Relaxed surfaces of PtTi4Te8 (P-3m1)

Miller indices refer to the conventional cell with roughly a = 7.6 Å, c = 6.3 Å. A slab's termination, or an adsorbate's site, needn't be the most stable one. Unless it was free, the lattice is the bulk crystal's, which may come from another functional.

A (0001) slab with H added as an adsorbate (1 H, 4 Pt, 32 Te and 16 Ti atoms), relaxed in r2SCAN with the first 27 atoms held:
53
Lattice="7.7209 0 0 0 13.3729 0 0 0 27.7383" pbc="T T F"
Pt 0 13.098 7.192
Te 0 10.574 7.319
Te 2.06 1.315 7.559
Te 5.661 1.315 7.559
Te 0 4.446 7.724
Te 3.86 4.519 7.693
Te 1.963 7.624 7.664
Te 5.758 7.624 7.664
Te 3.86 11.156 7.854
Ti 3.86 0.208 9.311
Ti 1.859 9.82 9.267
Ti 5.862 9.82 9.267
Ti 1.985 3.411 9.399
Ti 5.736 3.411 9.399
Ti 0 6.648 9.395
Ti 0 0.225 9.505
Ti 3.86 6.654 9.461
Te 1.913 12.228 10.86
Te 5.808 12.228 10.86
Te 0 8.894 11.049
Te 3.86 8.94 11.011
Te 3.86 2.254 11.07
Te 0 2.386 11.105
Te 1.886 5.568 11.113
Te 5.835 5.568 11.113
Pt 0 13.289 12.57
Pt 3.86 6.772 12.681
Te 1.999 1.091 14.114
Te 5.752 1.115 14.125
Te 3.853 4.299 14.146
Te 7.712 4.398 14.179
Te 0.069 11.108 14.214
Te 3.93 11.148 14.183
Te 1.96 7.82 14.418
Te 5.761 7.797 14.409
Ti 0.024 0.018 15.774
Ti 3.888 0.028 15.848
Ti 1.883 3.217 15.825
Ti 3.828 6.398 15.793
Ti 5.824 3.239 15.851
Ti 7.694 6.446 15.909
Ti 5.841 10.22 15.941
Ti 2.099 10.271 15.97
Te 0.093 8.876 17.379
Te 3.861 2.197 17.536
Te 7.701 2.154 17.554
Te 1.921 12.43 17.582
Te 5.873 12.413 17.575
Te 1.756 5.255 17.679
Te 5.8 5.456 17.662
Te 4.027 9.523 17.926
Pt 3.651 7.003 18.213
H 2.365 7.727 18.753

A (0001) slab with H added as an adsorbate (1 H, 4 Pt, 32 Te and 16 Ti atoms), relaxed in r2SCAN with the first 27 atoms held:
53
Lattice="7.7209 0 0 0 13.3729 0 0 0 27.7383" pbc="T T F"
Pt 0 13.098 7.192
Te 0 10.574 7.319
Te 2.06 1.315 7.559
Te 5.661 1.315 7.559
Te 0 4.446 7.724
Te 3.86 4.519 7.693
Te 1.963 7.624 7.664
Te 5.758 7.624 7.664
Te 3.86 11.156 7.854
Ti 3.86 0.208 9.311
Ti 1.859 9.82 9.267
Ti 5.862 9.82 9.267
Ti 1.985 3.411 9.399
Ti 5.736 3.411 9.399
Ti 0 6.648 9.395
Ti 0 0.225 9.505
Ti 3.86 6.654 9.461
Te 1.913 12.228 10.86
Te 5.808 12.228 10.86
Te 0 8.894 11.049
Te 3.86 8.94 11.011
Te 3.86 2.254 11.07
Te 0 2.386 11.105
Te 1.886 5.568 11.113
Te 5.835 5.568 11.113
Pt 0 13.289 12.57
Pt 3.86 6.772 12.681
Te 1.967 1.099 14.163
Te 5.754 1.099 14.163
Te 0 4.445 14.215
Te 0 11.094 14.205
Te 3.86 11.138 14.176
Te 3.86 4.419 14.262
Te 1.902 7.822 14.3
Te 5.819 7.822 14.3
Ti 0 13.371 15.819
Ti 1.875 3.28 15.864
Ti 5.846 3.28 15.864
Ti 0 6.578 15.929
Ti 3.86 6.698 15.861
Ti 1.964 10.128 15.916
Ti 5.757 10.128 15.916
Ti 3.86 13.317 15.869
Te 3.86 2.204 17.499
Te 0 8.926 17.478
Te 0 2.16 17.57
Te 1.841 5.449 17.636
Te 5.88 5.449 17.636
Te 3.86 9.087 17.639
Te 1.91 12.319 17.571
Te 5.811 12.319 17.571
Pt 3.86 6.708 18.657
H 3.86 7.375 20.11

A (0001) slab with H added as an adsorbate (1 H, 4 Pt, 32 Te and 16 Ti atoms), relaxed in r2SCAN with the first 27 atoms held:
53
Lattice="7.7209 0 0 0 13.3729 0 0 0 27.7383" pbc="T T F"
Pt 0 13.098 7.192
Te 0 10.574 7.319
Te 2.06 1.315 7.559
Te 5.661 1.315 7.559
Te 0 4.446 7.724
Te 3.86 4.519 7.693
Te 1.963 7.624 7.664
Te 5.758 7.624 7.664
Te 3.86 11.156 7.854
Ti 3.86 0.208 9.311
Ti 1.859 9.82 9.267
Ti 5.862 9.82 9.267
Ti 1.985 3.411 9.399
Ti 5.736 3.411 9.399
Ti 0 6.648 9.395
Ti 0 0.225 9.505
Ti 3.86 6.654 9.461
Te 1.913 12.228 10.86
Te 5.808 12.228 10.86
Te 0 8.894 11.049
Te 3.86 8.94 11.011
Te 3.86 2.254 11.07
Te 0 2.386 11.105
Te 1.886 5.568 11.113
Te 5.835 5.568 11.113
Pt 0 13.289 12.57
Pt 3.86 6.772 12.681
Te 1.808 7.877 14.086
Te 1.974 1.075 14.161
Te 5.758 1.093 14.151
Te 3.887 4.267 14.155
Te 0.04 4.39 14.191
Te 0.034 11.128 14.246
Te 3.897 11.133 14.233
Te 5.825 7.835 14.339
Ti 0.001 0.023 15.847
Ti 4.122 6.342 15.807
Ti 3.883 0.013 15.879
Ti 5.872 3.22 15.865
Ti 1.898 3.256 15.854
Ti 0.031 6.491 15.892
Ti 5.816 10.22 15.952
Ti 1.997 10.308 15.992
Pt 2.267 7.759 16.64
Te 3.902 2.195 17.545
Te 0.018 2.189 17.594
Te 5.864 5.46 17.626
Te 7.714 8.958 17.612
Te 5.82 12.357 17.625
Te 1.974 5.321 17.693
Te 1.907 12.489 17.657
H 2.947 10.508 17.824
Te 4.104 9.131 17.942

A (0001) slab with H added as an adsorbate (1 H, 4 Pt, 32 Te and 16 Ti atoms), relaxed in r2SCAN with the first 27 atoms held:
53
Lattice="7.7209 0 0 0 13.3729 0 0 0 27.7383" pbc="T T F"
Pt 0 13.098 7.192
Te 0 10.574 7.319
Te 2.06 1.315 7.559
Te 5.661 1.315 7.559
Te 0 4.446 7.724
Te 3.86 4.519 7.693
Te 1.963 7.624 7.664
Te 5.758 7.624 7.664
Te 3.86 11.156 7.854
Ti 3.86 0.208 9.311
Ti 1.859 9.82 9.267
Ti 5.862 9.82 9.267
Ti 1.985 3.411 9.399
Ti 5.736 3.411 9.399
Ti 0 6.648 9.395
Ti 0 0.225 9.505
Ti 3.86 6.654 9.461
Te 1.913 12.228 10.86
Te 5.808 12.228 10.86
Te 0 8.894 11.049
Te 3.86 8.94 11.011
Te 3.86 2.254 11.07
Te 0 2.386 11.105
Te 1.886 5.568 11.113
Te 5.835 5.568 11.113
Pt 0 13.289 12.57
Pt 3.86 6.772 12.681
Te 2.05 1.074 14.032
Te 1.804 7.882 14.057
Te 5.797 1.126 14.206
Te 0.016 4.354 14.228
Te 3.927 11.18 14.166
Te 3.83 4.301 14.265
Te 5.834 7.839 14.312
Te 0.049 11.214 14.299
Ti 3.923 0.027 15.897
Ti 0.194 0.194 15.94
Ti 5.862 3.245 15.919
Ti 4.131 6.407 15.859
Ti 7.705 6.457 15.911
Ti 2.058 10.249 15.925
Ti 5.735 10.211 15.939
Ti 1.769 3.064 15.954
H 1.452 1.357 16.463
Pt 2.174 7.708 16.616
Te 7.691 9.003 17.548
Te 3.881 2.183 17.577
Te 5.868 12.362 17.585
Te 1.892 5.293 17.713
Te 5.833 5.516 17.689
Te 1.985 12.335 17.658
Te 7.533 2.296 17.808
Te 4.031 9.171 17.785

A (0001) slab with OH added as an adsorbate (1 H, 1 O, 4 Pt, 32 Te and 16 Ti atoms), relaxed in r2SCAN with the first 27 atoms held:
54
Lattice="7.7209 0 0 0 13.3729 0 0 0 27.7383" pbc="T T F"
Pt 0 13.098 7.192
Te 0 10.574 7.319
Te 2.06 1.315 7.559
Te 5.661 1.315 7.559
Te 0 4.446 7.724
Te 3.86 4.519 7.693
Te 1.963 7.624 7.664
Te 5.758 7.624 7.664
Te 3.86 11.156 7.854
Ti 3.86 0.208 9.311
Ti 1.859 9.82 9.267
Ti 5.862 9.82 9.267
Ti 1.985 3.411 9.399
Ti 5.736 3.411 9.399
Ti 0 6.648 9.395
Ti 0 0.225 9.505
Ti 3.86 6.654 9.461
Te 1.913 12.228 10.86
Te 5.808 12.228 10.86
Te 0 8.894 11.049
Te 3.86 8.94 11.011
Te 3.86 2.254 11.07
Te 0 2.386 11.105
Te 1.886 5.568 11.113
Te 5.835 5.568 11.113
Pt 0 13.289 12.57
Pt 3.86 6.772 12.681
Te 1.968 1.136 14.107
Te 5.74 1.167 14.124
Te 3.84 4.338 14.147
Te 7.689 4.388 14.129
Te 3.777 11.289 14.059
Te 0.113 11.127 14.266
Te 1.986 7.841 14.429
Te 5.77 7.85 14.419
Ti 5.591 10.498 15.742
Ti 0.014 0.053 15.773
Ti 3.822 0.1 15.836
Ti 1.854 3.288 15.833
Ti 3.83 6.409 15.843
Ti 5.813 3.254 15.852
Ti 7.657 6.373 15.87
Ti 2.372 10.066 16.305
O 4.241 9.625 16.772
Te 7.671 8.88 17.147
Te 3.847 2.24 17.543
H 4.378 8.909 17.461
Te 5.819 12.441 17.546
Te 7.683 2.193 17.555
Te 1.747 5.335 17.632
Te 1.916 12.447 17.582
Te 5.796 5.49 17.716
Pt 3.709 7.045 18.242
Te 2.304 9.044 19.022

A (0001) slab with OH added as an adsorbate (1 H, 1 O, 4 Pt, 32 Te and 16 Ti atoms), relaxed in r2SCAN with the first 27 atoms held:
54
Lattice="7.7209 0 0 0 13.3729 0 0 0 27.7383" pbc="T T F"
Pt 0 13.098 7.192
Te 0 10.574 7.319
Te 2.06 1.315 7.559
Te 5.661 1.315 7.559
Te 0 4.446 7.724
Te 3.86 4.519 7.693
Te 1.963 7.624 7.664
Te 5.758 7.624 7.664
Te 3.86 11.156 7.854
Ti 3.86 0.208 9.311
Ti 1.859 9.82 9.267
Ti 5.862 9.82 9.267
Ti 1.985 3.411 9.399
Ti 5.736 3.411 9.399
Ti 0 6.648 9.395
Ti 0 0.225 9.505
Ti 3.86 6.654 9.461
Te 1.913 12.228 10.86
Te 5.808 12.228 10.86
Te 0 8.894 11.049
Te 3.86 8.94 11.011
Te 3.86 2.254 11.07
Te 0 2.386 11.105
Te 1.886 5.568 11.113
Te 5.835 5.568 11.113
Pt 0 13.289 12.57
Pt 3.86 6.772 12.681
Te 3.849 11.068 13.96
Te 0.005 10.998 14.093
Te 5.766 1.049 14.179
Te 1.981 1.073 14.161
Te 1.851 7.666 14.241
Te 5.793 7.635 14.331
Te 3.916 4.345 14.481
Te 7.659 4.388 14.527
Ti 2.087 10.047 15.713
Ti 5.627 10.1 15.721
Ti 0.014 13.187 15.735
Ti 3.761 6.721 15.826
Ti 3.864 13.206 15.788
Ti 1.862 3.215 15.975
Ti 5.956 3.067 16.052
Te 7.692 8.786 16.965
Te 3.778 1.892 17.534
Te 1.918 12.098 17.478
Te 5.826 12.152 17.476
Te 0.122 1.835 17.631
Te 3.895 9.017 17.641
Te 1.966 5.402 17.8
Pt 4.624 6.514 18.131
Ti 7.25 6.629 18.51
Te 5.886 4.347 18.665
O 7.459 7.188 20.175
H 7.014 7.608 20.913

A (0001) slab (4 Pt, 32 Te and 16 Ti atoms), relaxed in r2SCAN with the first 27 atoms held:
52
Lattice="7.7209 0 0 0 13.3729 0 0 0 27.7383" pbc="T T F"
Pt 0 13.098 7.192
Te 0 10.574 7.319
Te 2.06 1.315 7.559
Te 5.661 1.315 7.559
Te 0 4.446 7.724
Te 3.86 4.519 7.693
Te 1.963 7.624 7.664
Te 5.758 7.624 7.664
Te 3.86 11.156 7.854
Ti 3.86 0.208 9.311
Ti 1.859 9.82 9.267
Ti 5.862 9.82 9.267
Ti 1.985 3.411 9.399
Ti 5.736 3.411 9.399
Ti 0 6.648 9.395
Ti 0 0.225 9.505
Ti 3.86 6.654 9.461
Te 1.913 12.228 10.86
Te 5.808 12.228 10.86
Te 0 8.894 11.049
Te 3.86 8.94 11.011
Te 3.86 2.254 11.07
Te 0 2.386 11.105
Te 1.886 5.568 11.113
Te 5.835 5.568 11.113
Pt 0 13.289 12.57
Pt 3.86 6.772 12.681
Te 1.974 1.119 14.141
Te 5.747 1.118 14.142
Te 3.862 4.301 14.148
Te 0.001 4.437 14.185
Te 0.001 11.119 14.245
Te 3.861 11.165 14.209
Te 1.95 7.835 14.39
Te 5.773 7.835 14.391
Ti 3.863 6.461 15.75
Ti 0.001 0.031 15.791
Ti 3.858 0.038 15.86
Ti 1.877 3.281 15.852
Ti 5.846 3.281 15.854
Ti 0.003 6.496 15.938
Ti 2.002 10.233 15.988
Ti 5.725 10.232 15.99
Te 0.003 8.906 17.418
Te 3.861 2.241 17.526
Te 0.003 2.171 17.558
Te 1.896 12.433 17.589
Te 5.826 12.437 17.588
Te 1.804 5.377 17.689
Te 5.925 5.375 17.69
Te 3.866 9.488 17.937
Pt 3.865 6.965 18.061
